Relaxed structures from a DFT study of interstitial H near the interface of SiO2 on Si0.75Ge0.25(001) strained to Si

They can include metastable forms and reference structures, such as a clean host or a free molecule. Learned potentials proposed many of the starting structures, and made any amorphous part.

A periodic cell (Ge20H7O69Si113, charge +1), relaxed in HSE06:
209
Lattice="10.8886 0 0 0 10.8886 0 0.5327 0.1803 30.2467" pbc="T T T"
O 2.829 8.184 0.151
O 8.337 2.696 0.259
Si 4.409 4.114 0.629
Si 1.685 7.08 0.591
Si 3.951 9.299 0.633
Si 1.269 1.218 0.712
Si 7.254 1.568 0.78
Si 9.452 3.77 0.835
Si 7.442 7.348 0.797
Si 9.124 9.072 0.915
Si 2.837 5.414 1.853
Si 5.674 2.762 2.049
Si 8.334 5.501 1.984
Si 0.139 8.173 1.986
Si 5.581 8.2 1.963
Si 2.831 10.897 1.969
Si 8.283 10.878 2.147
Si 0.074 2.606 2.159
Si 4.21 1.395 3.318
Si 1.519 4.067 3.312
Si 4.212 6.769 3.273
Si 6.996 4.137 3.399
Si 9.7 6.797 3.384
Si 1.485 9.546 3.361
Si 6.851 9.542 3.429
Si 9.649 1.291 3.53
Si 2.884 2.756 4.707
Si 2.882 8.162 4.664
Si 8.303 8.183 4.717
Si 8.321 2.757 4.777
Ge 0.155 5.403 4.758
Ge 5.542 5.439 4.75
Ge 5.503 10.913 4.793
Ge 0.138 10.817 4.852
Ge 1.544 6.827 6.134
Ge 6.951 6.834 6.15
Si 4.158 9.497 6.145
Ge 1.533 1.397 6.155
Ge 6.939 1.408 6.171
Si 4.196 4.071 6.156
Si 9.668 4.059 6.177
Si 9.616 9.474 6.192
Si 5.557 2.756 7.545
Si 2.878 5.44 7.539
Si 8.313 5.427 7.52
Si 5.549 8.193 7.526
Si 11.01 8.15 7.528
Si 2.853 10.871 7.533
Si 8.298 10.883 7.542
Si 11.02 2.726 7.553
Si 4.194 1.381 8.865
Si 9.641 1.371 8.908
Si 1.519 4.067 8.888
Si 6.956 4.082 8.892
Si 4.209 6.83 8.903
Si 9.658 6.79 8.876
Si 1.482 9.512 8.88
Si 6.921 9.534 8.888
Si 8.301 8.162 10.208
Si 2.889 2.738 10.258
Si 8.304 2.745 10.283
Ge 5.579 5.439 10.28
Ge 11.01 5.405 10.264
Si 2.854 8.2 10.265
Ge 5.532 10.911 10.263
Ge 10.999 10.86 10.284
Si 9.598 9.473 11.631
Ge 1.539 1.371 11.666
Ge 6.896 1.419 11.698
Si 4.222 4.068 11.679
Si 9.658 4.065 11.691
Ge 1.518 6.795 11.668
Ge 6.981 6.835 11.685
Si 4.166 9.569 11.67
Si 11.042 2.721 13.028
Si 10.938 8.112 12.995
Si 5.556 8.239 12.98
Si 8.23 10.821 12.973
Si 5.535 2.786 13.148
Si 2.919 5.432 13.053
Si 8.338 5.433 13.08
Si 2.862 10.905 13.121
Si 9.614 1.291 14.229
Si 1.423 9.438 14.303
Si 1.557 4.058 14.384
Si 4.271 6.889 14.353
Si 6.878 9.53 14.409
Si 4.182 1.423 14.545
Si 6.976 4.14 14.482
Si 9.644 6.807 14.477
Si 10.896 10.757 15.571
Si 8.375 2.653 15.666
Si 2.811 8.161 15.68
Ge 11.094 5.418 15.781
Ge 5.773 5.748 15.824
Si 8.261 8.219 15.782
Si 3.017 2.976 15.925
Ge 5.58 10.921 15.884
O 1.059 0.882 16.309
Si 10.071 3.629 16.94
Si 7.302 1.172 17.124
Si 4.205 4.605 17.058
Si 1.816 6.576 17.094
Si 3.959 9.617 17.074
Si 9.408 9.758 17.063
Si 0.8 2.023 17.428
O 2.307 2.634 17.418
Ge 6.934 7.187 17.487
O 3.026 5.609 17.62
O 8.368 10.912 17.616
H 3.025 10.542 17.77
O 5.024 3.988 18.32
H 9.625 4.012 18.29
O 6.812 2.033 18.42
O 1.099 7.219 18.403
O 9.991 8.967 18.376
Si 5.337 8.581 18.601
O 11.187 1.269 18.767
Si 6.322 3.422 19.084
O 7.546 4.491 19.142
Si 10.634 7.686 19.136
O 9.593 6.434 19.18
Si 8.015 6.04 19.366
O 5.923 9.877 19.443
O 4.763 7.556 19.755
Si 10.916 1.279 20.351
O 5.838 3.129 20.582
O 11.055 8.171 20.621
O 9.332 1.218 20.735
O 0.665 2.64 20.908
Si 5.635 10.435 20.939
O 4.646 0.816 21.011
O 7.756 6.348 20.955
O 0.699 10.814 20.951
O 3.256 3 21.244
Si 4.715 2.371 21.448
Si 4.574 7.7 21.359
O 1.594 4.997 21.646
Si 10.935 9.469 21.571
O 7.038 10.913 21.555
O 3.054 7.293 21.718
Si 8.592 0.266 21.824
Si 1.783 3.377 21.794
O 4.933 9.229 21.771
O 9.355 9.73 21.826
O 5.541 6.718 22.194
Si 7.032 6.145 22.389
Si 2.341 6.108 22.547
O 6.997 4.592 22.865
O 5.222 2.561 22.978
O 0.779 9.193 22.978
O 8.728 0.935 23.284
O 1.528 2.856 23.3
O 3.486 5.289 23.347
O 7.733 6.997 23.585
O 1.361 6.737 23.663
Si 6.213 3.531 23.809
H 1.994 3.272 24.028
Si 0.676 8.107 24.155
O 10.04 7.788 24.503
Si 8.087 1.232 24.716
O 7.219 2.59 24.655
O 5.35 4.377 24.889
Si 3.944 5.153 24.872
Si 8.601 7.253 24.916
O 7.178 10.851 25.205
O 1.371 8.691 25.481
O 2.766 4.26 25.55
O 4.092 6.605 25.554
O 9.328 1.468 25.736
O 8.74 5.859 25.745
O 7.972 8.401 25.897
O 5.451 8.872 26.032
Si 6.903 9.583 26.171
H 2.842 10.647 26.153
O 0.785 2.711 26.376
Si 4.553 7.671 26.672
Si 2.159 9.451 26.652
Si 10.171 2.288 26.822
Si 2.062 3.592 26.832
O 9.379 3.65 27.192
Si 8.986 5.229 27.209
O 3.236 8.399 27.281
O 3.149 2.632 27.543
O 5.343 4.139 27.663
O 7.022 10.18 27.704
O 1.638 4.777 27.831
O 5.392 6.83 27.784
O 1.079 9.945 27.79
O 10.203 6.057 27.92
O 5.391 1.445 28.012
O 10.365 1.224 28.064
O 7.625 5.403 28.056
Si 4.584 2.829 28.252
Si 6.042 5.448 28.334
Si 6.177 0.232 28.745
Si 11.066 10.845 28.75
Si 0.587 5.537 28.785
H 9.02 9.689 28.834
O 9.826 9.802 29.365
O 1.386 6.736 29.515
O 5.134 10.177 29.541
H 7.758 7.37 29.583
O 7.263 0.902 29.726
O 4.376 3.15 29.829
O 10.902 4.471 29.842
H 2.333 2.233 29.878
O 5.795 5.357 29.939
O 0.848 0.284 30.156

A periodic cell (Ge20H7O69Si113, net moment 1 μB), relaxed in HSE06:
209
Lattice="10.8886 0 0 0 10.8886 0 0.5327 0.1803 30.2467" pbc="T T T"
O 2.821 8.19 0.172
O 8.328 2.703 0.273
Si 4.413 4.138 0.649
Si 1.668 7.095 0.615
Si 3.942 9.312 0.641
Si 1.305 1.283 0.731
Si 7.248 1.561 0.775
Si 9.166 9.113 0.786
Si 9.444 3.766 0.86
Si 7.497 7.376 0.916
Si 2.821 5.417 1.869
Si 2.831 0.025 1.989
Si 8.335 5.493 2.027
Si 0.11 8.192 1.987
Si 5.573 8.191 1.965
Si 5.682 2.77 2.058
Si 8.286 10.851 2.114
Si 0.052 2.595 2.192
Si 4.218 1.402 3.332
Si 1.508 4.062 3.328
Si 4.203 6.771 3.284
Si 6.996 4.13 3.428
Si 9.711 6.803 3.396
Si 1.478 9.544 3.361
Si 6.856 9.538 3.414
Si 9.613 1.273 3.534
Si 2.881 2.755 4.717
Si 2.875 8.169 4.672
Si 8.3 8.181 4.714
Si 8.316 2.745 4.8
Ge 0.157 5.404 4.774
Ge 5.535 5.441 4.76
Ge 5.514 10.911 4.793
Ge 0.125 10.812 4.85
Ge 1.545 6.829 6.147
Si 4.16 9.501 6.147
Ge 1.522 1.391 6.156
Ge 6.933 1.402 6.191
Si 4.19 4.071 6.167
Si 9.668 4.056 6.187
Ge 6.949 6.837 6.154
Si 9.608 9.468 6.198
Si 8.308 5.424 7.525
Si 11.004 8.149 7.536
Si 5.546 8.192 7.531
Si 2.848 10.869 7.535
Si 11.017 2.722 7.562
Si 5.549 2.753 7.556
Si 2.875 5.44 7.552
Si 8.296 10.877 7.553
Si 4.185 1.378 8.872
Si 9.638 1.367 8.917
Si 1.515 4.064 8.897
Si 6.952 4.08 8.899
Si 4.207 6.829 8.912
Si 9.651 6.787 8.882
Si 1.478 9.51 8.886
Si 6.918 9.529 8.898
Si 8.296 8.157 10.218
Si 2.883 2.735 10.268
Si 8.299 2.742 10.289
Ge 5.575 5.436 10.288
Ge 11.003 5.401 10.27
Si 2.849 8.197 10.272
Ge 5.525 10.907 10.269
Ge 10.996 10.855 10.292
Si 9.594 9.469 11.64
Ge 1.533 1.367 11.675
Ge 6.89 1.414 11.703
Si 4.217 4.065 11.687
Si 9.652 4.06 11.698
Ge 1.512 6.79 11.673
Ge 6.976 6.83 11.695
Si 4.16 9.565 11.677
Si 11.034 2.716 13.036
Si 10.933 8.105 13.004
Si 5.548 8.234 12.987
Si 8.224 10.817 12.98
Si 2.911 5.427 13.06
Si 8.332 5.427 13.089
Si 2.856 10.9 13.129
Si 5.53 2.781 13.156
Si 9.607 1.286 14.238
Si 1.416 9.432 14.311
Si 1.549 4.053 14.392
Si 4.261 6.885 14.361
Si 6.871 9.524 14.414
Si 6.97 4.134 14.491
Si 9.638 6.8 14.486
Si 4.176 1.418 14.551
Si 10.889 10.751 15.577
Si 8.369 2.647 15.677
Si 2.802 8.156 15.691
Ge 11.086 5.41 15.793
Ge 5.764 5.742 15.829
Si 8.253 8.212 15.787
Si 3.01 2.97 15.93
Ge 5.573 10.914 15.89
O 1.054 0.872 16.318
Si 10.068 3.618 16.952
Si 7.294 1.163 17.13
Si 4.196 4.599 17.062
Si 1.807 6.571 17.106
Si 3.954 9.61 17.084
Si 9.401 9.75 17.068
Si 0.797 2.011 17.438
O 2.303 2.626 17.425
Ge 6.926 7.18 17.492
O 3.018 5.602 17.629
O 8.362 10.904 17.622
H 3.023 10.536 17.781
O 5.013 3.976 18.322
H 9.627 3.999 18.305
O 6.799 2.019 18.426
O 1.09 7.211 18.416
O 9.983 8.957 18.379
Si 5.332 8.573 18.611
O 11.19 1.254 18.776
Si 6.31 3.41 19.088
O 7.537 4.478 19.132
Si 10.622 7.677 19.146
O 9.582 6.423 19.179
Si 8.004 6.027 19.365
O 5.923 9.867 19.451
O 4.753 7.549 19.762
Si 10.91 1.266 20.361
O 5.827 3.122 20.585
O 11.031 8.164 20.63
O 9.323 1.208 20.729
O 0.661 2.627 20.914
O 7.737 6.329 20.949
Si 5.629 10.429 20.945
O 4.637 0.808 21.003
O 0.686 10.799 20.963
O 3.248 2.988 21.244
Si 4.564 7.693 21.368
Si 4.706 2.361 21.453
O 1.59 4.985 21.648
Si 10.916 9.457 21.59
O 7.029 10.915 21.56
O 3.046 7.279 21.722
Si 8.583 0.27 21.835
Si 1.777 3.367 21.803
O 4.92 9.225 21.772
O 9.337 9.729 21.836
O 5.536 6.717 22.199
Si 7.023 6.13 22.392
Si 2.332 6.096 22.558
O 6.965 4.577 22.855
O 5.21 2.542 22.981
O 0.756 9.175 22.992
O 8.73 0.961 23.278
O 1.522 2.841 23.304
O 3.471 5.275 23.36
O 7.751 6.964 23.571
O 1.344 6.724 23.659
Si 6.193 3.521 23.818
H 1.961 3.259 24.049
Si 0.666 8.091 24.179
O 10.037 7.754 24.528
Si 8.079 1.236 24.72
O 7.217 2.599 24.653
O 5.322 4.358 24.894
Si 3.913 5.131 24.894
Si 8.58 7.25 24.927
O 7.139 10.861 25.142
O 1.386 8.672 25.481
O 2.732 4.23 25.555
O 4.054 6.577 25.578
O 9.309 1.461 25.744
O 8.688 5.87 25.784
O 7.926 8.437 25.815
O 5.412 8.852 25.956
Si 6.848 9.602 26.126
H 2.842 10.633 26.134
O 0.75 2.71 26.409
Si 4.535 7.676 26.664
Si 2.143 9.46 26.668
Si 10.141 2.255 26.871
Si 2.03 3.584 26.859
O 9.338 3.631 27.204
Si 8.963 5.214 27.238
O 3.232 8.406 27.289
O 3.126 2.647 27.579
O 6.897 10.225 27.628
O 5.307 4.177 27.668
O 1.634 4.785 27.849
O 5.408 6.858 27.769
O 1.062 9.96 27.768
O 10.201 6.025 27.923
O 5.361 1.474 28.007
O 10.332 1.198 28.092
O 7.614 5.39 28.107
H 8.636 8.246 28.245
Si 4.57 2.855 28.265
Si 6.026 5.473 28.349
H 8.078 7.828 28.5
Si 6.148 0.252 28.731
Si 0.581 5.536 28.808
Si 11.029 10.795 28.8
O 1.383 6.733 29.537
O 9.942 9.786 29.465
O 5.113 10.204 29.555
O 7.222 0.94 29.714
O 4.414 3.167 29.846
O 10.9 4.477 29.875
H 2.402 2.442 30.05
O 5.76 5.403 29.951
O 1.009 0.392 30.063

A periodic cell (Ge20H7O69Si113, net moment 1 μB), relaxed in HSE06:
209
Lattice="10.8886 0 0 0 10.8886 0 0.5327 0.1803 30.2467" pbc="T T T"
O 2.847 8.193 0.184
O 8.34 2.711 0.259
Si 9.255 8.585 0.401
Si 4.432 4.086 0.631
Si 1.71 7.077 0.61
Si 1.254 1.288 0.718
Si 3.931 9.339 0.667
Si 7.303 1.536 0.76
Si 7.29 7.334 0.81
Si 9.428 3.8 0.855
Si 2.855 5.4 1.873
Si 2.799 0.055 1.978
Si 8.275 5.522 1.979
Si 0.117 8.198 1.97
Si 5.526 8.236 2.022
Si 5.706 2.731 2.061
Si 8.339 10.852 2.129
Si 10.92 2.621 2.191
Si 4.213 1.398 3.328
Si 1.511 4.066 3.32
Si 4.18 6.781 3.308
Si 6.984 4.144 3.413
Si 9.687 6.809 3.353
Si 1.452 9.57 3.353
Si 6.888 9.556 3.411
Si 9.595 1.31 3.55
Si 2.881 2.76 4.717
Ge 0.136 5.414 4.743
Si 2.843 8.182 4.675
Si 8.31 8.186 4.713
Ge 5.52 0.028 4.788
Si 8.298 2.782 4.814
Ge 5.528 5.45 4.763
Ge 0.112 10.839 4.854
Ge 1.511 6.838 6.138
Si 4.155 9.506 6.138
Ge 1.521 1.403 6.159
Ge 6.921 1.419 6.189
Si 4.182 4.083 6.168
Si 9.665 4.08 6.19
Ge 6.949 6.845 6.15
Si 9.603 9.485 6.198
Si 8.305 5.442 7.531
Si 2.856 5.454 7.542
Si 5.539 8.199 7.526
Si 10.992 8.162 7.54
Si 2.848 10.879 7.533
Si 11.012 2.736 7.56
Si 5.538 2.767 7.561
Si 8.285 10.891 7.551
Si 4.177 1.388 8.875
Si 9.631 1.379 8.914
Si 1.507 4.077 8.897
Si 6.947 4.091 8.9
Si 4.196 6.838 8.905
Si 9.642 6.805 8.891
Si 1.476 9.52 8.884
Si 6.907 9.541 8.895
Si 8.284 8.172 10.221
Si 2.874 2.747 10.269
Si 8.293 2.752 10.29
Ge 5.565 5.446 10.285
Ge 10.996 5.413 10.272
Si 2.843 8.207 10.271
Ge 5.518 10.918 10.27
Ge 10.989 10.867 10.289
Si 9.588 9.482 11.64
Ge 1.524 1.378 11.675
Ge 6.884 1.424 11.704
Si 4.211 4.074 11.687
Si 9.645 4.072 11.699
Ge 1.507 6.802 11.674
Ge 6.965 6.84 11.694
Si 4.153 9.575 11.678
Si 11.027 2.726 13.038
Si 10.926 8.116 13.003
Si 5.542 8.244 12.99
Si 8.218 10.828 12.982
Si 2.906 5.437 13.061
Si 8.324 5.437 13.088
Si 2.849 10.91 13.129
Si 5.524 2.791 13.157
Si 9.601 1.297 14.24
Si 1.409 9.442 14.311
Si 1.544 4.062 14.392
Si 4.256 6.894 14.363
Si 6.865 9.533 14.417
Si 6.964 4.143 14.492
Si 9.631 6.811 14.485
Si 4.17 1.427 14.553
Si 10.883 10.761 15.578
Si 8.362 2.657 15.679
Si 2.796 8.165 15.69
Ge 11.08 5.42 15.791
Ge 5.76 5.751 15.832
Si 8.248 8.221 15.791
Si 3.004 2.979 15.932
Ge 5.566 10.922 15.893
O 1.049 0.884 16.316
Si 10.061 3.629 16.952
Si 7.288 1.172 17.132
Si 4.191 4.608 17.065
Si 1.801 6.579 17.104
Si 3.948 9.615 17.086
Si 9.396 9.76 17.071
Si 0.79 2.021 17.438
O 2.296 2.636 17.427
Ge 6.924 7.186 17.498
O 3.013 5.611 17.629
O 8.355 10.913 17.624
H 3.016 10.54 17.785
O 5.01 3.987 18.326
H 9.619 4.013 18.303
O 6.795 2.03 18.427
O 1.085 7.221 18.413
O 9.978 8.967 18.383
Si 5.326 8.577 18.612
O 11.18 1.261 18.773
Si 6.306 3.42 19.092
O 7.533 4.487 19.139
Si 10.62 7.688 19.149
O 9.58 6.434 19.187
Si 8.003 6.035 19.377
O 5.912 9.874 19.449
O 4.756 7.55 19.766
Si 10.909 1.276 20.36
O 5.823 3.128 20.588
O 11.041 8.175 20.63
O 9.324 1.215 20.737
O 0.659 2.641 20.903
Si 5.628 10.432 20.947
O 4.638 0.812 21.012
O 7.744 6.329 20.964
O 0.692 10.812 20.961
O 3.245 2.993 21.246
Si 4.569 7.693 21.373
Si 4.702 2.366 21.457
O 1.587 4.996 21.648
Si 10.928 9.468 21.591
O 7.033 10.911 21.552
O 3.049 7.285 21.726
Si 8.584 0.27 21.836
Si 1.772 3.377 21.8
O 4.927 9.224 21.776
O 9.348 9.734 21.838
O 5.539 6.712 22.202
Si 7.027 6.13 22.407
Si 2.332 6.103 22.561
O 6.98 4.575 22.871
O 5.209 2.55 22.984
O 0.777 9.19 22.99
O 8.717 0.951 23.284
O 1.51 2.849 23.299
O 3.471 5.277 23.355
O 7.74 6.976 23.588
O 1.346 6.735 23.663
Si 6.199 3.515 23.826
H 1.958 3.259 24.043
Si 0.672 8.107 24.179
O 10.031 7.791 24.502
Si 8.077 1.215 24.732
O 7.199 2.571 24.666
O 5.33 4.365 24.893
Si 3.917 5.131 24.888
Si 8.598 7.245 24.932
O 7.169 10.821 25.174
O 2.742 4.222 25.545
O 1.38 8.679 25.492
O 4.047 6.578 25.572
O 9.315 1.452 25.74
O 8.75 5.847 25.746
O 7.949 8.385 25.889
O 5.434 8.829 25.978
Si 6.875 9.565 26.164
H 2.832 10.635 26.161
O 0.773 2.68 26.361
Si 4.536 7.66 26.672
Si 2.138 9.456 26.688
Si 10.165 2.252 26.847
Si 2.045 3.551 26.837
O 9.377 3.631 27.189
Si 9.003 5.21 27.212
O 3.236 8.401 27.293
O 3.147 2.611 27.545
O 5.336 4.132 27.657
O 6.923 10.176 27.669
O 1.63 4.725 27.846
O 5.392 6.815 27.771
O 1.061 9.943 27.799
O 10.241 6.026 27.896
O 5.377 1.436 27.996
O 7.632 5.387 28.049
O 10.36 1.221 28.083
Si 4.583 2.817 28.248
Si 6.047 5.438 28.327
Si 6.169 0.232 28.743
Si 0.613 5.532 28.799
Si 10.999 10.798 28.797
O 9.832 9.851 29.399
O 1.517 6.678 29.499
H 7.491 7.261 29.639
O 5.135 10.206 29.588
O 7.241 0.948 29.705
O 4.402 3.128 29.83
O 10.902 4.515 29.889
O 5.789 5.335 29.932
H 2.342 2.425 30.005
H 10.193 7.488 29.962
O 0.96 0.362 30.088

A periodic cell (Ge20H7O69Si113, charge -1), relaxed in HSE06:
209
Lattice="10.8886 0 0 0 10.8886 0 0.5327 0.1803 30.2467" pbc="T T T"
O 2.81 8.189 0.196
O 8.314 2.704 0.303
Si 7.423 7.323 0.538
Si 1.655 7.095 0.643
Si 4.407 4.107 0.669
Si 3.955 9.291 0.676
Si 1.302 1.326 0.789
Si 7.247 1.552 0.808
Si 9.095 9.047 0.79
Si 9.402 3.798 0.906
Si 2.819 5.411 1.883
Si 5.653 8.15 1.905
Si 2.826 0.023 2.009
Si 8.267 5.589 1.956
Si 0.082 8.195 1.995
Si 5.683 2.765 2.091
Si 8.289 10.829 2.122
Si 10.905 2.615 2.236
Si 4.226 6.793 3.258
Si 4.209 1.4 3.355
Si 1.498 4.069 3.351
Si 7.013 4.168 3.406
Si 9.681 6.788 3.375
Si 1.464 9.537 3.366
Si 6.833 9.525 3.396
Si 9.586 1.268 3.553
Si 2.871 2.757 4.732
Ge 5.526 5.444 4.749
Si 2.878 8.169 4.663
Si 8.287 8.18 4.696
Si 8.301 2.762 4.799
Ge 0.137 5.42 4.774
Ge 5.516 10.904 4.796
Ge 0.112 10.809 4.856
Ge 1.539 6.835 6.142
Ge 6.94 6.84 6.147
Si 4.152 9.502 6.148
Ge 1.508 1.389 6.162
Ge 6.92 1.412 6.191
Si 4.185 4.08 6.169
Si 9.661 4.062 6.19
Si 9.59 9.463 6.193
Si 8.295 5.429 7.524
Si 10.992 8.15 7.533
Si 5.536 8.192 7.531
Si 2.837 10.866 7.538
Si 8.283 10.88 7.549
Si 11.003 2.722 7.566
Si 5.536 2.758 7.56
Si 2.863 5.444 7.552
Si 4.171 1.379 8.874
Si 9.624 1.365 8.919
Si 1.504 4.066 8.897
Si 6.94 4.083 8.901
Si 4.196 6.83 8.913
Si 9.639 6.79 8.883
Si 1.464 9.51 8.887
Si 6.907 9.531 8.897
Si 8.283 8.16 10.221
Si 2.869 2.735 10.271
Si 8.284 2.741 10.291
Ge 5.562 5.437 10.291
Ge 10.989 5.4 10.271
Si 2.833 8.197 10.274
Ge 5.512 10.906 10.27
Ge 10.981 10.855 10.295
Si 9.581 9.47 11.646
Ge 1.518 1.367 11.678
Ge 6.875 1.412 11.707
Si 4.204 4.064 11.69
Si 9.637 4.06 11.7
Ge 1.496 6.79 11.676
Ge 6.961 6.83 11.698
Si 4.144 9.565 11.679
Si 11.018 2.714 13.039
Si 10.917 8.104 13.009
Si 5.531 8.233 12.99
Si 8.21 10.816 12.987
Si 2.896 5.425 13.063
Si 8.316 5.425 13.091
Si 2.84 10.898 13.133
Si 5.513 2.778 13.16
Si 9.593 1.286 14.247
Si 1.399 9.432 14.317
Si 1.532 4.051 14.394
Si 4.244 6.884 14.365
Si 6.853 9.521 14.419
Si 6.953 4.13 14.494
Si 9.619 6.798 14.49
Si 4.158 1.414 14.557
Si 10.869 10.746 15.586
Si 8.348 2.643 15.684
Si 2.783 8.152 15.697
Ge 11.068 5.408 15.794
Ge 5.744 5.736 15.833
Si 8.228 8.203 15.795
Si 2.989 2.966 15.933
Ge 5.554 10.908 15.896
O 1.03 0.854 16.352
Si 10.048 3.617 16.954
Si 7.274 1.155 17.136
Si 4.176 4.594 17.065
Si 1.788 6.565 17.109
Si 3.938 9.602 17.093
Si 9.377 9.741 17.07
O 2.282 2.624 17.432
Si 0.775 2.013 17.45
Ge 6.901 7.169 17.502
O 3 5.598 17.636
O 8.343 10.898 17.631
H 3.009 10.527 17.795
O 4.991 3.968 18.327
H 9.612 4 18.308
O 6.775 2.007 18.435
O 1.068 7.201 18.423
O 9.963 8.95 18.384
Si 5.305 8.559 18.625
O 11.166 1.28 18.802
Si 6.285 3.398 19.095
O 7.515 4.462 19.139
O 9.559 6.417 19.19
Si 10.6 7.67 19.151
Si 7.981 6.013 19.372
O 5.897 9.852 19.466
O 4.721 7.54 19.779
Si 10.886 1.272 20.386
O 5.796 3.107 20.59
O 11.015 8.159 20.633
O 9.299 1.209 20.753
O 4.608 0.793 21.016
O 0.634 2.625 20.96
O 7.715 6.303 20.957
Si 5.604 10.416 20.96
O 0.662 10.796 20.966
O 3.221 2.982 21.262
Si 4.543 7.676 21.388
Si 4.678 2.348 21.466
Si 10.895 9.452 21.594
O 7.004 10.908 21.568
O 1.56 4.982 21.695
Si 1.757 3.363 21.844
O 3.025 7.268 21.753
O 4.903 9.209 21.79
O 9.313 9.718 21.829
Si 8.558 0.258 21.851
O 5.518 6.694 22.206
Si 7.004 6.099 22.403
Si 2.305 6.095 22.603
O 6.942 4.544 22.858
O 5.187 2.522 22.991
O 0.74 9.179 22.993
O 8.706 0.927 23.3
O 1.521 2.827 23.342
O 3.441 5.266 23.395
O 7.741 6.924 23.575
O 1.319 6.741 23.696
Si 6.174 3.494 23.834
H 1.945 3.249 24.095
Si 0.633 8.114 24.2
O 9.989 7.8 24.513
O 7.192 2.564 24.663
Si 8.066 1.206 24.751
O 5.307 4.34 24.901
Si 3.899 5.117 24.928
Si 8.559 7.226 24.939
O 7.139 10.827 25.182
O 1.334 8.716 25.502
O 2.723 4.215 25.59
O 4.048 6.572 25.588
O 9.31 1.448 25.748
O 8.737 5.847 25.774
O 7.834 8.363 25.829
O 5.36 8.868 26.002
H 2.881 10.604 26.114
Si 6.819 9.573 26.173
O 0.745 2.696 26.429
Si 4.503 7.667 26.695
Si 2.138 9.478 26.688
Si 10.133 2.241 26.889
Si 2.025 3.562 26.9
H 10.098 8.576 26.965
O 9.318 3.61 27.2
Si 8.959 5.195 27.245
O 3.18 8.376 27.299
O 3.124 2.619 27.603
H 9.749 8.473 27.609
O 5.281 4.17 27.677
O 6.901 10.188 27.672
O 5.367 6.845 27.793
O 1.118 10.042 27.801
O 1.627 4.761 27.887
O 5.378 1.456 27.997
O 10.191 5.98 27.955
O 10.308 1.196 28.11
O 7.582 5.378 28.053
Si 4.578 2.83 28.279
Si 6.01 5.467 28.365
Si 6.144 0.236 28.762
Si 11.039 10.822 28.844
Si 0.57 5.513 28.853
O 9.973 9.809 29.505
O 1.375 6.719 29.56
O 5.085 10.211 29.574
O 7.208 0.941 29.74
O 4.443 3.118 29.862
O 10.899 4.452 29.917
O 5.745 5.364 29.959
O 1.029 0.467 30.071
H 2.41 2.524 30.154
